Relaxed structures: P-4m2 Ga2AsP(112) [zincblende (110)] on Cmcm InPO4(001)

2 cells of Ga2AsP(112) on 4 of InPO4(001), with [20-1] along [1-10]; the film is strained by +1.3% and −3.7% in the plane and +1.4% along its normal. The learned potential PET-MAD placed the film on the substrate, for up to three pairs of terminations. DFT then relaxed up to 6 Å on each side of the interface, with the rest of the substrate held and the rest of the film rigid, and the same atoms of each slab alone.

The interface (24 As, 48 Ga, 24 In, 96 O and 48 P atoms), relaxed in r2SCAN+rVV10:
240
Lattice="-9.5663 0 0 3.6287 -8.8514 0 0 0 57.6" pbc="T T F"
O -2.932 -7.827 6.899
O 1.851 -7.827 6.899
O -4.778 -2.372 6.931
O 0.005 -2.372 6.931
In -5.1 -0.356 7.141
In -0.316 -0.356 7.141
O -6.585 -3.676 8.231
O -1.802 -3.676 8.231
O -4.923 -8.157 8.344
O -0.14 -8.157 8.344
P -3.568 -7.335 8.262
P 1.215 -7.335 8.262
O -3.827 -5.853 8.261
O 0.957 -5.853 8.261
P -5.383 -2.787 8.361
P -0.599 -2.787 8.361
O -5.806 -1.337 8.858
O -1.023 -1.337 8.858
O -4.374 -3.249 9.374
O 0.409 -3.249 9.374
O -2.731 -7.68 9.477
O 2.052 -7.68 9.477
In -2.943 -4.612 9.825
In 1.841 -4.612 9.825
In -4.835 -0.016 10.257
In -0.052 -0.016 10.257
O -6.031 -5.554 10.495
O -1.248 -5.554 10.495
O -7.878 -1.063 10.561
O -3.095 -1.063 10.561
O -5.373 -7.547 11.822
O -0.59 -7.547 11.822
P -5.391 -5.971 11.805
P -0.608 -5.971 11.805
O -3.928 -5.44 11.759
O 0.856 -5.44 11.759
O -7.217 -3.164 11.753
O -2.434 -3.164 11.753
P -7.238 -1.615 11.817
P -2.455 -1.615 11.817
O -5.757 -1.068 11.865
O -0.974 -1.068 11.865
O -6.057 -5.563 13.104
O -1.273 -5.563 13.104
O -7.871 -1.137 13.104
O -3.088 -1.137 13.104
In -2.969 -4.426 13.51
In 1.814 -4.426 13.51
In -4.783 0 13.51
In 0 0 13.51
O -2.85 -7.714 13.915
O 1.933 -7.714 13.915
O -4.664 -3.288 13.915
O 0.119 -3.288 13.915
O -4.967 -7.826 15.206
O -0.184 -7.826 15.206
P -3.503 -7.276 15.206
P 1.28 -7.276 15.206
O -3.549 -5.712 15.206
O 1.234 -5.712 15.206
O -6.781 -3.401 15.206
O -1.998 -3.401 15.206
P -5.318 -2.85 15.206
P -0.534 -2.85 15.206
O -5.363 -1.287 15.206
O -0.58 -1.287 15.206
O -2.85 -7.714 16.496
O 1.933 -7.714 16.496
O -4.664 -3.288 16.496
O 0.119 -3.288 16.496
In -2.969 -4.426 16.901
In 1.814 -4.426 16.901
In -4.783 0 16.901
In 0 0 16.901
O -6.057 -5.563 17.307
O -1.273 -5.563 17.307
O -7.871 -1.137 17.307
O -3.088 -1.137 17.307
O -5.357 -7.565 18.597
O -0.574 -7.565 18.597
P -5.403 -6.001 18.597
P -0.62 -6.001 18.597
O -3.939 -5.451 18.597
O 0.844 -5.451 18.597
O -7.172 -3.139 18.597
O -2.389 -3.139 18.597
P -7.218 -1.576 18.597
P -2.434 -1.576 18.597
O -5.754 -1.025 18.597
O -0.971 -1.025 18.597
O -6.057 -5.563 19.888
O -1.273 -5.563 19.888
O -7.871 -1.137 19.888
O -3.088 -1.137 19.888
In -2.969 -4.426 20.293
In 1.814 -4.426 20.293
In -4.783 0 20.293
In 0 0 20.293
O -2.85 -7.714 20.698
O 1.933 -7.714 20.698
O -4.664 -3.288 20.698
O 0.119 -3.288 20.698
O -0.191 -7.875 22.023
O -4.989 -7.825 21.978
P -3.524 -7.294 21.98
P 1.256 -7.298 21.992
O -3.584 -5.721 21.967
O 1.248 -5.719 21.988
O -6.764 -3.413 22.008
O -2.003 -3.365 21.96
P -5.302 -2.845 21.996
P -0.525 -2.824 21.986
O -5.372 -1.284 22.029
O -0.561 -1.266 22.015
O -2.892 -7.724 23.282
O 1.937 -7.721 23.281
O -4.626 -3.277 23.284
O 0.127 -3.295 23.268
In -2.948 -4.461 23.581
In -7.735 -4.393 23.665
In -5.926 -8.742 23.775
O -1.246 -5.602 23.891
In -4.989 -0.13 23.882
O -7.999 -1.139 24.253
O -6.035 -5.321 24.42
O -3.273 -1.11 24.482
O 0.983 -5.819 25.031
P -0.563 -6.125 25.123
O -2.069 -3.176 25.075
O -5.044 -7.463 25.234
O -0.795 -7.596 25.369
P -2.248 -1.655 25.407
O -0.958 -0.882 25.428
P -5.207 -5.991 25.482
O -3.808 -5.26 25.482
P -7.354 -1.653 25.512
O -5.907 -1.214 25.534
O -7.566 -3.18 25.57
O -0.887 -5.341 26.426
O -5.814 -5.785 26.927
In -2.581 -4.166 26.88
O -8.028 -0.975 26.866
In 1.437 -5.076 26.977
O -2.658 -1.859 26.958
P -8.876 -1.321 28.231
As 0.943 -7.522 28.292
Ga -1.724 -0.914 28.349
As -5.567 -2.945 28.402
Ga -5.094 -5.262 28.695
Ga -1.37 -7.512 28.828
Ga -7.935 -3.396 28.831
P -2.705 -5.561 28.888
Ga -8.23 -0.031 30.258
As -2.483 -2.045 30.448
P -2.245 -8.829 30.539
As -5.702 -6.699 30.512
Ga -4.938 -2.172 30.542
Ga 1.45 -6.686 30.565
Ga -1.657 -4.304 30.612
P 0.7 -4.436 30.682
As -8.976 -1.027 32.428
Ga -1.528 -7.702 32.501
Ga -4.902 -5.514 32.518
As -2.476 -5.478 32.55
Ga -8.06 -3.268 32.533
P -5.69 -3.28 32.507
P 0.826 -7.748 32.553
Ga -1.834 -1.053 32.56
Ga -4.69 -8.807 34.541
As -2.268 -8.813 34.501
P -5.565 -6.607 34.507
Ga 1.639 -6.617 34.467
Ga -1.721 -4.381 34.541
As 0.701 -4.387 34.501
Ga -4.958 -2.191 34.467
P -2.596 -2.181 34.507
Ga -1.565 -7.695 36.528
As 0.857 -7.701 36.489
Ga -4.802 -5.505 36.454
P -2.439 -5.495 36.495
Ga -8.162 -3.269 36.528
As -5.74 -3.275 36.489
P -9.037 -1.069 36.495
Ga -1.833 -1.079 36.454
Ga -4.645 -8.818 38.442
Ga -1.676 -4.393 38.442
P -2.283 -8.808 38.482
As -5.584 -6.589 38.476
Ga 1.561 -6.583 38.516
P 0.686 -4.383 38.482
Ga -5.037 -2.157 38.516
As -2.615 -2.163 38.476
Ga -1.52 -7.706 40.429
Ga -8.117 -3.281 40.429
P 0.843 -7.696 40.47
Ga -4.88 -5.471 40.503
As -2.458 -5.476 40.464
P -5.755 -3.271 40.47
As -9.056 -1.051 40.464
Ga -1.911 -1.045 40.503
Ga 1.605 -6.594 42.417
Ga -4.992 -2.168 42.417
Ga -4.724 -8.785 42.491
As -2.302 -8.79 42.451
P -5.598 -6.584 42.457
Ga -1.755 -4.359 42.491
As 0.667 -4.364 42.451
P -2.63 -2.159 42.457
As 0.823 -7.678 44.439
Ga -4.836 -5.482 44.404
P -2.473 -5.472 44.445
As -5.774 -3.252 44.439
Ga -1.867 -1.056 44.404
P -9.071 -1.046 44.445
Ga -1.599 -7.673 44.478
Ga -8.196 -3.247 44.478
Ga -4.67 -8.798 46.381
As -5.585 -6.55 46.438
Ga 1.557 -6.532 46.428
Ga -1.702 -4.372 46.381
Ga -5.041 -2.107 46.428
As -2.616 -2.124 46.438
P -2.303 -8.767 46.452
P 0.666 -4.341 46.452
P 0.818 -7.668 48.37
As -2.466 -5.468 48.409
P -5.779 -3.242 48.37
As -9.064 -1.042 48.409
Ga -1.544 -7.72 48.475
Ga -4.894 -5.428 48.507
Ga -8.141 -3.295 48.475
Ga -1.925 -1.002 48.507
Ga -4.478 -8.403 50.021
Ga 1.774 -6.288 49.986
Ga -1.509 -3.977 50.021
Ga -4.823 -1.863 49.986
P -5.539 -6.4 50.571
P -2.57 -1.974 50.571
As -2.163 -8.619 50.693
As 0.805 -4.193 50.693

The strained slab of P-4m2 Ga2AsP(112) [zincblende (110)] alone (24 As, 48 Ga and 24 P atoms), relaxed in r2SCAN+rVV10:
96
Lattice="-9.5663 0 0 3.6287 -8.8514 0 0 0 35.84" pbc="T T F"
As 0.949 -7.5 6.696
As -5.648 -3.074 6.696
P -2.315 -5.369 6.818
P -8.913 -0.943 6.818
Ga -1.358 -7.409 7.413
Ga -4.566 -5.13 7.377
Ga -7.955 -2.983 7.413
Ga -1.597 -0.704 7.377
Ga -4.629 -8.825 8.876
Ga 1.542 -6.604 8.922
Ga -1.66 -4.399 8.876
Ga -5.056 -2.178 8.922
P -2.269 -8.819 9.021
As -5.588 -6.589 8.983
P 0.699 -4.393 9.021
As -2.619 -2.163 8.983
P 0.869 -7.691 10.944
As -2.438 -5.463 10.942
P -5.729 -3.266 10.944
As -9.036 -1.038 10.942
Ga -1.495 -7.699 10.961
Ga -4.866 -5.47 11.02
Ga -8.093 -3.273 10.961
Ga -1.897 -1.044 11.02
As -2.282 -8.806 12.948
Ga 1.625 -6.61 12.914
As 0.687 -4.38 12.948
Ga -4.972 -2.184 12.914
Ga -4.704 -8.8 12.988
P -5.579 -6.6 12.954
Ga -1.735 -4.375 12.988
P -2.61 -2.175 12.954
As 0.843 -7.694 14.936
Ga -4.816 -5.498 14.902
P -2.453 -5.488 14.942
As -5.754 -3.268 14.936
P -9.051 -1.062 14.942
Ga -1.847 -1.072 14.902
Ga -1.579 -7.688 14.976
Ga -8.176 -3.263 14.976
Ga -4.659 -8.812 16.889
P -2.297 -8.802 16.929
As -5.598 -6.582 16.924
Ga -1.691 -4.386 16.889
P 0.672 -4.376 16.929
As -2.629 -2.156 16.924
Ga 1.547 -6.576 16.963
Ga -5.051 -2.151 16.963
Ga -1.534 -7.7 18.877
P 0.828 -7.69 18.917
As -2.473 -5.47 18.911
Ga -8.132 -3.274 18.877
P -5.769 -3.264 18.917
As -9.07 -1.044 18.911
Ga -4.894 -5.464 18.951
Ga -1.926 -1.039 18.951
Ga -4.738 -8.778 20.938
As -2.316 -8.783 20.899
P -5.612 -6.577 20.904
Ga 1.591 -6.588 20.864
Ga -1.769 -4.352 20.938
As 0.653 -4.358 20.899
Ga -5.006 -2.162 20.864
P -2.644 -2.152 20.904
Ga -1.613 -7.666 22.926
As 0.809 -7.671 22.886
Ga -4.85 -5.475 22.852
P -2.487 -5.465 22.892
Ga -8.21 -3.24 22.926
As -5.788 -3.246 22.886
P -9.085 -1.04 22.892
Ga -1.881 -1.05 22.852
Ga -4.685 -8.791 24.828
Ga -1.716 -4.365 24.828
P -2.317 -8.761 24.899
As -5.599 -6.543 24.885
Ga 1.543 -6.526 24.875
P 0.652 -4.335 24.899
Ga -5.055 -2.1 24.875
As -2.63 -2.117 24.885
P 0.804 -7.661 26.817
P -5.794 -3.236 26.817
Ga -1.558 -7.714 26.922
As -2.481 -5.461 26.856
Ga -8.155 -3.288 26.922
As -9.078 -1.036 26.856
Ga -4.908 -5.421 26.954
Ga -1.939 -0.996 26.954
Ga 1.76 -6.281 28.433
Ga -4.838 -1.856 28.433
Ga -4.492 -8.396 28.468
Ga -1.523 -3.971 28.468
P -5.553 -6.393 29.019
P -2.584 -1.967 29.019
As -2.178 -8.612 29.14
As 0.791 -4.186 29.14
